Relaxed structures from a DFT study of the asymmetric 61.9° grain boundary (1 -5 5)/(-7 -1 1) (Σ17) in fluorite CoSi2

They can include metastable forms and reference structures, such as a clean host or a free molecule. Learned potentials proposed many of the starting structures, and made any amorphous part.

A form of the boundary (78 Co and 156 Si atoms), relaxed in r2SCAN:
234
Lattice="7.5173 0 0.0023 1.8793 13.4211 -0.0032 -3.7453 6.1936 29.358" pbc="T T T"
Si 3.761 1.304 0.232
Si 7.519 1.305 0.231
Co 1.883 2.666 0.424
Co 5.641 2.666 0.424
Si 3.761 4.004 0.724
Si 7.52 4.004 0.722
Si 3.762 6.585 0.966
Si 7.519 6.586 0.967
Co 1.881 7.916 1.008
Co 5.64 7.919 1.008
Si 3.759 9.225 1.244
Si 7.519 9.225 1.244
Si 3.759 11.748 1.677
Si 7.519 11.748 1.678
Co 1.88 13.05 1.882
Co 5.639 13.048 1.885
Si 1.879 0.989 2.012
Si 5.638 0.989 2.012
Si 1.884 3.737 2.451
Si 5.642 3.738 2.452
Si 1.883 6.507 2.816
Si 5.642 6.511 2.818
Co 3.763 5.172 2.864
Co 7.521 5.172 2.863
Si 1.883 9.045 2.887
Si 5.641 9.051 2.886
Co 3.756 10.14 3.539
Co 7.524 10.137 3.542
Si 1.88 11.565 3.597
Si 5.64 11.566 3.599
Si 1.884 14.126 3.9
Si 5.643 14.121 3.901
Co 1.883 2.011 4.054
Co 5.642 2.012 4.054
Si 0.004 3.282 4.157
Si 3.762 3.281 4.157
Si 3.763 6.74 4.54
Si 7.526 6.738 4.541
Co 1.885 8.032 4.823
Co 5.645 8.027 4.812
Si 3.751 11.399 5.418
Si 7.533 11.399 5.419
Co 0.005 4.873 5.731
Co 3.765 4.874 5.728
Si 1.884 3.562 5.774
Si 5.645 3.562 5.773
Co 1.883 12.635 5.813
Co 5.642 12.617 5.806
Si 3.76 13.987 5.779
Si 7.524 13.988 5.779
Si 3.748 9.005 6.021
Si 7.536 9.003 6.023
Si 5.643 6.148 6.147
Si 1.884 6.148 6.158
Si 5.643 10.576 6.893
Si 1.884 10.779 7.081
Co 5.641 8.391 7.333
Co 1.883 8.489 7.346
Si 1.887 13.95 7.647
Si 5.643 14.076 7.59
Si 1.875 2.39 7.749
Si 5.651 2.389 7.749
Si 0.009 4.49 7.926
Si 3.761 4.499 7.921
Si 1.884 6.429 8.528
Co 5.642 12.066 8.453
Si 5.645 6.412 8.55
Si 0.006 8.146 8.788
Si 3.761 8.146 8.789
Co 0.003 2.399 9.022
Co 3.763 2.422 9.032
Si 1.885 9.93 9.278
Si 5.644 9.899 9.265
Co 1.885 4.185 9.42
Co 5.643 4.19 9.415
Co 0.011 5.96 9.748
Co 3.761 5.961 9.747
Si 3.818 11.763 9.669
Si 7.468 11.764 9.667
Si 1.884 13.606 10.028
Si 5.643 13.657 10.085
Si 3.76 15.401 10.446
Si 7.526 15.402 10.445
Co 0.024 9.645 10.523
Co 3.746 9.644 10.523
Si 0.007 3.88 10.846
Si 3.764 3.891 10.855
Si 1.885 5.799 11.2
Si 5.646 5.804 11.197
Co 3.736 13.336 11.315
Co 7.55 13.336 11.314
Si 0.012 7.573 11.502
Si 3.763 7.572 11.5
Si 1.884 9.404 11.896
Si 5.644 9.42 11.865
Co 1.885 3.634 12.026
Co 5.647 3.64 12.023
Si 0.006 11.225 12.25
Si 3.774 11.226 12.248
Si 5.644 13.083 12.627
Si 1.883 13.093 12.665
Co 1.888 7.316 12.825
Co 5.645 7.333 12.811
Si 3.763 14.935 13.006
Si 7.533 14.937 13.004
Si 0.006 3.365 13.383
Si 3.766 3.352 13.372
Co 1.89 10.987 13.548
Co 5.647 10.986 13.547
Si 5.654 5.21 13.747
Si 1.889 5.201 13.751
Si 3.769 7.042 14.127
Si 0.005 7.051 14.127
Co 1.887 14.697 14.32
Co 5.65 14.676 14.298
Si 1.889 8.887 14.502
Si 5.656 8.891 14.503
Si 0.004 10.716 14.858
Si 3.771 10.719 14.859
Co 3.773 4.91 15.041
Co 0.011 4.93 15.063
Si 1.891 12.564 15.233
Si 5.656 12.556 15.234
Si 0.006 14.397 15.614
Si 3.772 14.406 15.61
Co 0.014 8.621 15.814
Co 3.77 8.62 15.813
Si 5.654 16.241 15.978
Si 1.894 16.255 15.989
Si -1.873 4.669 16.357
Si 1.898 4.671 16.355
Co 0.015 12.274 16.55
Co 3.772 12.291 16.535
Si 0.017 6.523 16.734
Si 3.777 6.514 16.696
Si 1.886 8.381 17.113
Si 5.655 8.381 17.111
Co 0.014 15.967 17.338
Co 3.776 15.972 17.335
Si 0.017 10.187 17.496
Si 3.777 10.202 17.465
Si 1.898 12.035 17.861
Si 5.648 12.034 17.859
Co -1.89 6.271 18.047
Co 1.925 6.27 18.046
Si 0.014 13.803 18.164
Si 3.775 13.807 18.16
Si 1.896 15.716 18.506
Si 5.653 15.726 18.515
Co 1.915 9.962 18.838
Co 5.637 9.962 18.838
Si -1.866 4.205 18.916
Si 1.901 4.205 18.915
Si 0.017 5.95 19.276
Si 3.776 6 19.333
Co 1.9 13.646 19.614
Co 5.649 13.647 19.613
Si -1.808 7.843 19.694
Si 1.843 7.843 19.692
Co 0.017 15.416 19.946
Co 3.776 15.422 19.941
Si 0.017 9.707 20.095
Si 3.776 9.676 20.083
Co 1.897 17.184 20.329
Co 5.657 17.208 20.339
Si 1.9 11.46 20.572
Si 5.654 11.46 20.573
Si 0.016 13.194 20.811
Si 3.776 13.177 20.833
Co 0.018 7.54 20.907
Si 1.899 15.108 21.44
Si 5.651 15.116 21.435
Si 0.009 17.217 21.612
Si 3.785 17.217 21.612
Si 3.773 5.656 21.714
Si 0.018 5.53 21.771
Co 3.777 11.117 22.015
Co 0.02 11.216 22.028
Si 3.777 8.828 22.28
Si 0.017 9.031 22.468
Si 0.018 13.459 23.214
Si 3.776 13.458 23.203
Si -1.875 10.603 23.338
Si 1.913 10.602 23.34
Co 3.778 6.971 23.548
Si -1.863 5.618 23.582
Si 1.901 5.619 23.582
Co 0.019 6.99 23.555
Co 1.896 14.733 23.632
Co 5.656 14.733 23.63
Si 0.016 16.045 23.588
Si 3.776 16.045 23.587
Si -1.873 8.208 23.942
Si 1.91 8.207 23.943
Co 0.015 11.579 24.549
Co 3.776 11.575 24.538
Si -1.866 12.868 24.82
Si 1.898 12.867 24.821
Si 1.898 16.326 25.204
Si 5.656 16.325 25.204
Co 0.019 17.594 25.307
Co 3.777 17.595 25.307
Si 0.017 5.485 25.459
Si 3.777 5.481 25.461
Si 0.021 8.041 25.762
Si 3.78 8.041 25.764
Co -1.863 9.469 25.819
Co 1.905 9.467 25.821
Si 0.02 10.555 26.475
Si 3.778 10.562 26.474
Si 0.019 13.096 26.543
Si 3.777 13.099 26.544
Co -1.861 14.434 26.498
Co 1.898 14.434 26.497
Si 0.018 15.869 26.909
Si 3.777 15.87 26.91
Si 0.022 18.617 27.349
Si 3.781 18.617 27.349
Co 0.022 6.558 27.476
Co 3.781 6.557 27.479
Si -1.859 7.858 27.683
Si 1.901 7.858 27.684
Si -1.859 10.382 28.116
Si 1.901 10.381 28.117
Co 0.021 11.687 28.353
Co 3.779 11.69 28.353
Si -1.858 13.02 28.394
Si 1.899 13.021 28.395
Si -1.859 15.602 28.639
Si 1.9 15.602 28.637
Co 0.02 16.94 28.936
Co 3.778 16.94 28.937
Si -1.859 18.301 29.13
Si 1.9 18.303 29.128

A form of the boundary (78 Co and 156 Si atoms), relaxed in r2SCAN:
234
Lattice="7.5173 0 -0.0008 1.8793 13.4211 -0.0057 -3.7538 6.0218 29.3212" pbc="T T T"
Si 3.76 1.325 0.218
Si 7.52 1.329 0.213
Co 1.877 2.682 0.413
Co 5.644 2.678 0.397
Si 3.761 3.995 0.699
Si 7.516 4.008 0.684
Si 3.769 6.578 0.975
Si 7.512 6.58 0.975
Co 1.878 7.889 1.045
Co 5.641 7.919 1.023
Si 3.742 9.215 1.279
Si 7.534 9.218 1.275
Si 3.772 11.769 1.661
Si 7.507 11.772 1.652
Co 1.881 13.082 1.858
Co 5.637 13.084 1.858
Si 1.878 1.005 1.993
Si 5.638 1.002 1.977
Si 1.882 3.73 2.447
Si 5.642 3.71 2.432
Co 3.777 5.124 2.843
Co 7.505 5.121 2.836
Si 1.882 6.459 2.849
Si 5.64 6.502 2.823
Si 5.642 9.073 2.92
Si 1.878 9.001 3.014
Co 3.76 10.234 3.459
Co 7.517 10.245 3.453
Si 1.883 11.605 3.515
Si 5.635 11.592 3.589
Si 1.886 14.11 3.9
Si 5.635 14.106 3.886
Co 1.884 1.992 4.047
Co 5.636 1.974 4.021
Si -0.003 3.24 4.133
Si 3.765 3.243 4.133
Si 3.786 6.633 4.559
Si 7.5 6.628 4.558
Co 5.644 7.971 4.821
Co 1.884 7.787 4.873
Co 1.877 10.149 5.276
Si 3.761 11.395 5.428
Si 7.515 11.396 5.428
Co -0.02 4.769 5.742
Co 3.783 4.773 5.738
Si 7.502 13.973 5.737
Si 1.883 3.499 5.785
Si 5.641 3.481 5.763
Co 5.632 12.598 5.822
Si 3.778 14.006 5.778
Co 1.889 12.664 5.874
Si 7.561 8.846 6.024
Si 3.719 8.85 6.022
Si 1.88 5.979 6.215
Si 5.64 6.054 6.176
Si 5.637 10.483 6.829
Co 5.639 8.32 7.32
Co 1.882 8.216 7.395
Si 1.87 14.142 7.508
Si 5.655 14.035 7.585
Si 1.893 2.429 7.845
Si 5.611 2.36 7.75
Si 0.018 4.43 7.967
Si 3.735 4.442 7.962
Si 1.883 11.797 8.002
Co 5.631 11.991 8.401
Si 1.882 6.217 8.602
Si 5.641 6.331 8.552
Si -0.006 8.036 8.771
Si 3.767 8.038 8.776
Co -0.029 2.289 9.037
Co 3.775 2.344 9.046
Si 1.878 9.69 9.202
Si 5.636 9.817 9.223
Co 5.646 4.081 9.449
Si 3.798 11.671 9.623
Si 7.474 11.67 9.611
Co -0.034 5.885 9.774
Co 3.803 5.889 9.775
Si 1.878 13.55 10.029
Si 5.637 13.569 10.056
Si 7.506 15.318 10.442
Si 3.759 15.402 10.42
Co 0.015 9.555 10.497
Co 3.741 9.557 10.502
Si 0.074 3.81 10.814
Si 3.681 3.823 10.824
Si 1.88 5.655 11.139
Si 5.641 5.729 11.204
Co 7.541 13.237 11.283
Co 3.735 13.276 11.269
Si 0 7.487 11.495
Si 3.758 7.486 11.495
Si 1.878 9.314 11.847
Si 5.637 9.327 11.827
Co 5.638 3.562 12
Co 1.874 3.534 12.096
Si -0.001 11.126 12.219
Si 3.76 11.149 12.211
Si 1.882 13 12.628
Si 5.634 12.993 12.593
Co 1.879 7.217 12.792
Co 5.637 7.259 12.825
Si 3.755 14.833 12.992
Si 7.524 14.846 12.972
Si -0.021 3.277 13.379
Si 3.775 3.269 13.367
Co 1.885 10.889 13.51
Co 5.633 10.893 13.512
Si 5.64 5.129 13.732
Si 1.878 5.121 13.753
Si 0.004 6.971 14.117
Si 3.752 6.967 14.116
Co 1.866 14.588 14.289
Co 5.654 14.573 14.27
Si 1.882 8.794 14.482
Si 5.639 8.814 14.505
Si 0.001 10.617 14.818
Si 3.757 10.637 14.841
Co 3.774 4.843 15.034
Co -0.014 4.858 15.053
Si 1.887 12.464 15.207
Si 5.636 12.46 15.206
Si -0.001 14.302 15.591
Si 3.762 14.31 15.57
Co 0.006 8.538 15.811
Co 3.755 8.542 15.813
Si 5.661 16.154 15.945
Si 1.864 16.162 15.956
Si 1.884 4.597 16.331
Si -1.884 4.584 16.352
Co 0.002 12.172 16.498
Co 3.761 12.214 16.531
Si 0.006 6.438 16.73
Si 3.757 6.431 16.695
Si 1.88 8.282 17.112
Si 5.64 8.305 17.104
Co 3.766 15.897 17.228
Co 0.001 15.869 17.323
Si 0.003 10.104 17.497
Si 3.762 10.117 17.477
Si 1.881 11.945 17.828
Si 5.64 11.944 17.828
Co -1.902 6.193 18.04
Co 1.904 6.155 18.054
Si -0.001 13.702 18.119
Si 3.76 13.776 18.185
Si 1.958 15.608 18.499
Si 5.565 15.62 18.51
Co 1.899 9.874 18.821
Co 5.625 9.876 18.826
Si 1.88 4.029 18.903
Si -1.866 4.113 18.881
Si 0.002 5.862 19.268
Si 3.762 5.881 19.294
Co 1.837 13.542 19.549
Co 5.674 13.546 19.549
Si -1.835 7.761 19.712
Si 1.842 7.76 19.7
Co -0.007 15.35 19.875
Si 0.004 9.614 20.1
Si 3.762 9.741 20.121
Co 1.865 17.087 20.278
Co 5.668 17.141 20.286
Si 1.872 11.392 20.548
Si 5.646 11.395 20.552
Si 3.758 13.214 20.722
Si -0.002 13.1 20.771
Co 0.008 7.44 20.922
Si 3.756 7.634 21.322
Si 1.905 14.989 21.361
Si 5.621 15.001 21.356
Si 3.746 17.002 21.478
Si 0.029 17.071 21.573
Si -0.015 5.395 21.738
Si 3.769 5.289 21.816
Co 3.757 11.214 21.929
Co 0 11.111 22.004
Si 0.002 8.948 22.494
Si -0.001 13.377 23.148
Si 3.759 13.451 23.108
Si -1.922 10.585 23.299
Si 1.921 10.581 23.302
Co 3.751 6.767 23.45
Si 1.861 5.425 23.545
Co 0.008 6.833 23.501
Si 3.757 15.932 23.538
Si -1.862 5.458 23.586
Co 1.856 14.658 23.586
Co 5.66 14.662 23.581
Si -0.001 15.95 23.561
Si -1.876 8.035 23.895
Si 1.878 8.036 23.895
Co 3.762 9.282 24.047
Co 3.755 11.644 24.45
Co -0.005 11.46 24.502
Si -1.86 12.803 24.765
Si 1.853 12.797 24.764
Si 1.875 16.188 25.191
Si 5.643 16.191 25.19
Co 3.755 17.439 25.277
Co 0.004 17.457 25.302
Si 0.005 5.325 25.437
Si 3.753 5.321 25.423
Si 0.005 7.839 25.734
Si 3.756 7.826 25.809
Co -1.878 9.185 25.87
Co 1.879 9.197 25.864
Si 3.762 10.43 26.309
Si -0.002 10.358 26.403
Si -0.001 12.929 26.5
Si 3.758 12.972 26.474
Co -1.865 14.31 26.487
Co 1.863 14.307 26.48
Si -0.002 15.721 26.891
Si 3.757 15.701 26.877
Si 0.001 18.429 27.346
Si 3.761 18.426 27.33
Co 0.003 6.347 27.465
Co 3.759 6.349 27.465
Si -1.867 7.658 27.671
Si 1.868 7.661 27.662
Si -1.894 10.213 28.048
Si 1.897 10.216 28.044
Co -0.002 11.512 28.301
Co 3.761 11.542 28.279
Si -1.872 12.851 28.348
Si 1.87 12.853 28.349
Si -1.877 15.423 28.639
Si 1.878 15.436 28.624
Co 3.762 16.749 28.91
Co -0.004 16.753 28.926
Si -1.881 18.102 29.11
Si 1.88 18.106 29.105

A form of the boundary (78 Co and 156 Si atoms), relaxed in r2SCAN:
234
Lattice="7.5173 0 0.0001 1.8793 13.4211 0.0039 -3.7524 6.2209 29.4364" pbc="T T T"
Si 3.762 1.316 0.228
Si 7.521 1.316 0.228
Co 1.883 2.672 0.436
Co 5.641 2.673 0.43
Si 3.761 4.003 0.722
Si 7.52 4.003 0.721
Si 3.764 6.583 0.988
Si 7.522 6.581 0.987
Co 1.882 7.901 1.002
Co 5.643 7.901 1.001
Si 3.76 9.211 1.237
Si 7.52 9.214 1.228
Si 3.762 11.751 1.662
Si 7.521 11.761 1.653
Co 1.887 13.067 1.872
Co 5.635 13.067 1.871
Si 1.88 0.998 2.018
Si 5.639 0.992 2.013
Si 1.887 3.742 2.466
Si 5.645 3.741 2.461
Si 1.885 6.499 2.835
Si 5.645 6.501 2.834
Co 3.767 5.153 2.859
Co 7.523 5.153 2.859
Si 1.88 9.033 2.899
Si 5.645 9.034 2.896
Co 7.519 10.179 3.438
Co 3.762 10.148 3.47
Si 1.905 11.567 3.571
Si 5.616 11.568 3.571
Si 1.9 14.124 3.901
Si 5.629 14.124 3.9
Co 5.643 2.018 4.049
Co 1.885 2.022 4.059
Si 0.006 3.283 4.179
Si 3.762 3.284 4.178
Si 3.77 6.685 4.566
Si 7.527 6.686 4.565
Co 1.9 7.956 4.811
Co 5.643 7.961 4.81
Si 7.522 11.361 5.308
Si 3.764 11.344 5.395
Si 7.523 14.047 5.74
Si 1.886 3.541 5.822
Si 5.645 3.543 5.817
Co 0.005 4.844 5.768
Co 3.767 4.844 5.768
Co 1.937 12.619 5.757
Co 5.59 12.619 5.758
Si 3.764 14.018 5.806
Si 7.524 8.932 5.994
Si 3.765 8.954 6.017
Si 1.884 6.101 6.233
Si 5.645 6.107 6.232
Si 1.811 10.622 6.94
Si 5.717 10.621 6.94
Co 1.874 8.412 7.329
Co 5.653 8.411 7.331
Co 7.523 12.43 7.279
Si 1.85 14.035 7.623
Si 5.683 14.034 7.624
Si 1.884 2.411 7.838
Si 5.643 2.458 7.862
Si 0.001 4.514 8.045
Si 3.765 4.511 8.042
Si 1.883 6.374 8.604
Si 5.644 6.372 8.605
Co 1.967 12.054 8.569
Co 5.563 12.053 8.57
Si 0.005 8.168 8.797
Si 3.763 8.159 8.799
Co 0.008 2.383 9.048
Co 3.76 2.379 9.048
Si 1.914 9.882 9.307
Si 5.614 9.881 9.308
Si 7.524 11.828 9.671
Co 0.007 6.043 9.797
Co 3.763 6.037 9.793
Si 3.764 11.789 9.823
Si 1.917 13.691 10.16
Si 5.61 13.689 10.16
Si 7.522 15.496 10.435
Co 0.006 9.66 10.549
Si 3.764 15.502 10.451
Co 3.764 9.598 10.615
Si 0.008 3.93 10.777
Si 3.761 3.927 10.777
Si 1.881 5.764 11.16
Si 5.645 5.761 11.158
Co 7.523 13.4 11.378
Si 0.002 7.575 11.537
Co 3.764 13.42 11.471
Si 3.763 7.539 11.559
Si 1.867 9.422 11.922
Si 5.66 9.419 11.92
Co 5.644 3.65 12.072
Co 1.885 3.66 12.082
Si 3.763 11.245 12.288
Si 0.004 11.258 12.257
Si 1.863 13.119 12.71
Si 5.665 13.119 12.708
Co 5.648 7.317 12.849
Co 1.877 7.322 12.851
Si 3.76 15.005 13.088
Si 7.521 14.977 13.056
Si 0.001 3.382 13.388
Si 3.767 3.382 13.386
Co 1.877 11.005 13.586
Co 5.649 11.004 13.585
Si 1.88 5.217 13.776
Si 5.642 5.213 13.768
Si 0.004 7.061 14.157
Si 3.763 7.061 14.154
Co 1.876 14.712 14.366
Co 5.649 14.712 14.363
Si 1.882 8.904 14.534
Si 5.64 8.903 14.531
Si 0.005 10.748 14.904
Si 3.763 10.747 14.9
Co -0.004 4.938 15.072
Co 3.768 4.938 15.068
Si 1.881 12.589 15.281
Si 5.641 12.589 15.277
Si 0.003 14.437 15.667
Si 3.765 14.433 15.659
Co -0.004 8.646 15.849
Co 3.767 8.646 15.849
Si 1.877 16.269 16.048
Si 5.644 16.269 16.047
Si 1.884 4.646 16.346
Si -1.877 4.673 16.379
Co -0.003 12.333 16.586
Co 3.768 12.329 16.584
Si -0.021 6.531 16.727
Si 3.781 6.531 16.725
Si 1.882 8.405 17.147
Si 5.64 8.393 17.178
Co 0.001 16.001 17.363
Co 3.76 15.99 17.353
Si -0.015 10.231 17.515
Si 3.777 10.229 17.513
Si 1.881 12.111 17.876
Si 5.642 12.075 17.897
Co 1.881 6.23 17.963
Co -1.879 6.251 18.056
Si -0.001 13.89 18.277
Si 3.763 13.887 18.275
Si 1.884 15.723 18.657
Si 5.637 15.721 18.658
Co 1.881 10.052 18.82
Co 5.639 9.99 18.885
Si 1.881 4.149 18.983
Si -1.878 4.154 19
Si 0.034 5.962 19.274
Si 3.727 5.96 19.275
Si 1.88 7.861 19.611
Co 1.881 13.614 19.641
Co 5.638 13.607 19.638
Si -1.88 7.823 19.764
Si 0.031 9.77 20.127
Si 3.731 9.769 20.127
Co 1.884 17.271 20.387
Co 5.637 17.268 20.386
Si 1.881 11.491 20.636
Si 5.639 11.483 20.638
Si 0 13.279 20.83
Si 3.761 13.276 20.831
Co 0.081 7.598 20.865
Co 3.677 7.596 20.866
Si 1.879 15.139 21.392
Si 5.643 15.137 21.39
Si 0.002 17.193 21.573
Si 3.76 17.24 21.597
Si -0.038 5.616 21.811
Si 3.794 5.615 21.811
Co -0.009 11.24 22.104
Co 3.77 11.239 22.105
Co -1.878 7.22 22.156
Si -0.072 9.03 22.495
Si 3.834 9.029 22.495
Si -0.001 13.544 23.203
Si 3.76 13.55 23.202
Si -1.879 10.718 23.44
Si 1.879 10.697 23.417
Si 1.881 5.632 23.628
Si -0.001 16.108 23.618
Si 3.759 16.11 23.613
Si -1.878 5.603 23.694
Co 0.054 7.032 23.676
Co 3.707 7.032 23.678
Co 1.878 14.806 23.667
Co 5.64 14.806 23.667
Si 1.881 8.306 24.04
Si -1.878 8.29 24.127
Co 0.002 11.689 24.625
Co 3.745 11.695 24.624
Si -1.883 12.964 24.87
Si 1.874 12.965 24.869
Si 1.883 16.366 25.256
Si 5.638 16.367 25.256
Co 0.002 17.633 25.386
Co 3.76 17.628 25.376
Si 0.015 5.527 25.534
Si 3.745 5.527 25.534
Si 0.028 8.082 25.863
Si 3.74 8.083 25.864
Co -1.875 9.472 25.996
Co 1.883 9.503 25.964
Si -0.001 10.617 26.539
Si 3.764 10.618 26.536
Si -0.001 13.149 26.6
Si 3.76 13.152 26.6
Co -1.878 14.498 26.576
Co 1.877 14.497 26.575
Si -0.001 15.909 26.973
Si 3.758 15.909 26.969
Si 0.006 18.659 27.422
Si 3.764 18.653 27.417
Co 0.009 6.584 27.563
Co 3.758 6.584 27.563
Si -1.876 7.89 27.782
Si 1.882 7.899 27.773
Si -1.875 10.436 28.207
Si 1.884 10.439 28.197
Co 0.002 11.749 28.433
Co 3.763 11.749 28.432
Si -1.878 13.069 28.447
Si 1.88 13.068 28.446
Si -1.876 15.648 28.713
Si 1.884 15.647 28.713
Co 0.003 16.978 29.005
Co 3.762 16.978 28.999
Si -1.876 18.334 29.206
Si 1.883 18.334 29.207

A form of the boundary (82 Co and 164 Si atoms), relaxed in r2SCAN:
246
Lattice="7.5173 0 0.0012 1.8793 13.4211 0.0094 -1.8625 1.8167 30.846" pbc="T T T"
Co 0 0 0
Co 3.759 0 0
Si 1.879 1.29 0.283
Si 5.639 1.29 0.286
Si 1.882 3.961 0.666
Si 5.641 3.961 0.669
Co 3.761 5.344 0.784
Co 7.52 5.335 0.803
Si 1.879 6.659 1.02
Si 5.642 6.657 1.032
Si 1.882 9.199 1.215
Si 5.641 9.202 1.224
Co 3.758 10.523 1.341
Co 7.524 10.524 1.345
Si 1.882 11.835 1.589
Si 5.641 11.826 1.601
Si 0.003 0.98 2.141
Si 3.762 0.953 2.153
Co 1.888 2.293 2.33
Co 5.634 2.292 2.333
Si 7.519 3.648 2.421
Si 3.76 3.655 2.396
Si 3.764 6.421 2.792
Si 7.522 6.412 2.808
Co 1.882 7.84 3.186
Co 5.644 7.845 3.194
Si 3.763 9.154 3.151
Si 7.521 9.152 3.153
Si 3.748 11.685 3.212
Si 7.537 11.684 3.219
Co 5.641 12.66 3.921
Co 1.885 12.794 3.87
Si 1.978 0.787 4.068
Si 5.544 0.785 4.07
Si 1.884 3.372 4.321
Si 5.642 3.37 4.322
Co 3.763 4.713 4.394
Co 7.521 4.702 4.448
Si 1.884 5.973 4.511
Si 5.642 5.974 4.511
Si 1.881 9.405 4.864
Si 5.647 9.423 4.883
Co 3.773 10.715 5.149
Co 7.511 10.718 5.158
Si 0.004 0.659 5.73
Si 3.765 3.299 6.088
Si 3.764 6.261 6.132
Co 1.891 7.564 6.078
Co 5.638 7.562 6.077
Co 1.855 1.914 6.223
Co 5.673 1.907 6.223
Si 7.522 3.31 6.2
Si 7.523 6.267 6.161
Si 1.883 11.605 6.327
Si 5.642 11.831 6.328
Si 3.765 8.843 6.507
Si 7.52 8.844 6.532
Si 3.664 13.218 7.226
Si 7.612 13.199 7.229
Si 3.765 1.136 7.324
Co 7.539 11.031 7.717
Co 3.755 11.063 7.673
Si 1.856 3.384 7.983
Si 5.677 3.383 7.981
Si 3.765 5.066 8.094
Si 7.524 5.202 8.229
Si 1.863 7.206 8.312
Si 5.668 7.204 8.308
Co 1.962 1.331 8.795
Co 5.57 1.329 8.79
Si 7.529 8.991 8.944
Si 3.767 9.108 8.909
Si 5.649 10.83 9.134
Si 1.885 10.822 9.158
Co 1.916 5.114 9.411
Co 5.615 5.112 9.409
Si 3.761 12.584 9.627
Si 7.533 12.586 9.633
Co 3.767 6.883 9.805
Si 0.007 1.06 10.005
Si 3.768 1.043 10.107
Co 1.921 8.671 10.13
Co 5.617 8.67 10.121
Si 1.893 2.914 10.464
Si 5.64 2.911 10.464
Si 3.767 4.671 10.813
Si 0.007 4.754 10.796
Co 1.886 12.325 10.895
Co 5.65 12.314 10.895
Si 1.813 6.6 11.188
Si 5.722 6.601 11.185
Si 7.526 8.433 11.497
Si 3.769 8.506 11.558
Co 3.766 2.628 11.744
Co 0.008 2.657 11.699
Si 5.648 10.249 11.86
Si 1.892 10.256 11.863
Si 3.764 12.108 12.237
Si 7.53 12.105 12.239
Co 3.769 6.349 12.362
Co 7.526 6.318 12.467
Si 1.889 13.935 12.589
Si 5.649 13.909 12.62
Si 1.875 2.368 13.022
Si 5.657 2.365 13.025
Co 3.77 10.019 13.194
Co 7.528 9.99 13.154
Si 0.009 4.215 13.4
Si 3.768 4.236 13.394
Si 1.907 6.056 13.752
Si 5.629 6.056 13.752
Co 3.765 13.683 13.917
Co 7.533 13.677 13.919
Si 3.768 7.898 14.111
Si 7.529 7.896 14.131
Si 1.883 9.735 14.474
Si 5.656 9.735 14.474
Co 1.893 3.959 14.687
Co 5.643 3.96 14.686
Si 7.531 11.57 14.848
Si 3.77 11.591 14.859
Si 1.888 13.42 15.235
Si 5.65 13.419 15.234
Co 1.904 7.629 15.424
Co 5.635 7.63 15.422
Si 1.889 1.84 15.612
Si 5.651 1.839 15.61
Si 0.008 3.689 15.997
Si 3.769 3.668 15.986
Co 1.896 11.298 16.159
Co 5.646 11.299 16.158
Si 1.883 5.523 16.371
Si 5.656 5.523 16.371
Si 0.01 7.362 16.715
Si 3.771 7.361 16.734
Co 0.006 1.581 16.926
Co 3.774 1.575 16.928
Si 1.91 9.202 17.093
Si 5.632 9.203 17.093
Si 7.53 11.043 17.445
Si 3.771 11.022 17.451
Co 3.769 5.24 17.651
Co 0.011 5.269 17.691
Si 1.882 12.894 17.82
Si 5.664 12.89 17.823
Si 1.89 1.35 18.225
Si 5.65 1.324 18.256
Co 0.013 8.94 18.378
Co 3.771 8.91 18.483
Si 0.009 3.154 18.606
Si 3.775 3.151 18.609
Si 1.891 5.01 18.985
Si 5.647 5.003 18.982
Co 3.773 12.631 19.101
Co 7.531 12.602 19.146
Si 0.013 6.826 19.348
Si 3.77 6.753 19.287
Si 1.817 8.658 19.66
Si 5.726 8.658 19.657
Co 5.653 2.934 19.95
Co 1.889 2.945 19.95
Si 7.532 10.505 20.05
Si 3.772 10.588 20.032
Si 1.899 12.348 20.382
Si 5.646 12.345 20.381
Co 1.922 6.588 20.724
Co 5.618 6.588 20.715
Si 3.771 14.216 20.739
Si 7.532 14.199 20.84
Co 3.772 8.376 21.04
Si 0.006 2.672 21.212
Si 3.778 2.675 21.218
Co 1.924 10.147 21.436
Co 5.624 10.145 21.434
Si 1.89 4.429 21.711
Si 5.654 4.437 21.687
Si 3.773 6.151 21.936
Si 0.01 6.268 21.902
Co 1.969 13.929 22.055
Co 5.577 13.928 22.05
Si 1.871 8.054 22.537
Si 5.676 8.053 22.533
Si 0.015 10.057 22.617
Si 3.774 10.192 22.751
Si 1.862 11.876 22.864
Si 5.683 11.875 22.862
Co 0 4.228 23.128
Co 3.784 4.196 23.172
Si 3.774 14.123 23.521
Si 3.876 2.041 23.619
Si -0.073 2.06 23.616
Si 0.019 6.414 24.313
Si 3.774 6.416 24.338
Si 1.897 3.427 24.518
Si 5.656 3.654 24.518
Si 0.018 11.949 24.645
Co 5.684 13.345 24.622
Co 1.866 13.352 24.622
Si 0.016 8.992 24.684
Si 3.775 8.997 24.713
Co 1.902 7.696 24.768
Co 5.648 7.695 24.767
Si 3.774 11.96 24.757
Si 7.536 14.6 25.115
Co 0.028 4.54 25.687
Co 3.766 4.543 25.696
Si 1.892 5.836 25.962
Si 5.658 5.854 25.981
Si 1.897 9.285 26.334
Si 5.655 9.286 26.334
Co 0.018 10.557 26.397
Co 3.776 10.546 26.451
Si 1.897 11.888 26.523
Si 5.655 11.887 26.524
Si 1.995 14.474 26.775
Si 5.561 14.472 26.777
Co 1.898 2.598 26.924
Co 5.654 2.465 26.975
Si 0.002 3.575 27.626
Si 3.791 3.574 27.634
Si 0.018 6.107 27.692
Si 3.776 6.105 27.694
Co 1.895 7.414 27.651
Co 5.657 7.419 27.659
Si 0.017 8.847 28.037
Si 3.776 8.838 28.053
Si 0.02 11.611 28.424
Si 3.779 11.603 28.449
Co 1.905 12.967 28.512
Co 5.651 12.966 28.515
Si 3.777 14.305 28.692
Si 7.536 14.278 28.705
Si 1.898 3.432 29.244
Si 5.657 3.424 29.257
Co 0.015 4.735 29.5
Co 3.781 4.736 29.504
Si 1.898 6.057 29.621
Si 5.657 6.06 29.63
Si 1.897 8.601 29.813
Si 5.66 8.6 29.825
Co 0.019 9.924 30.043
Co 3.778 9.915 30.061
Si 1.899 11.297 30.176
Si 5.657 11.298 30.179
Si 1.9 13.969 30.559
Si 5.66 13.969 30.562
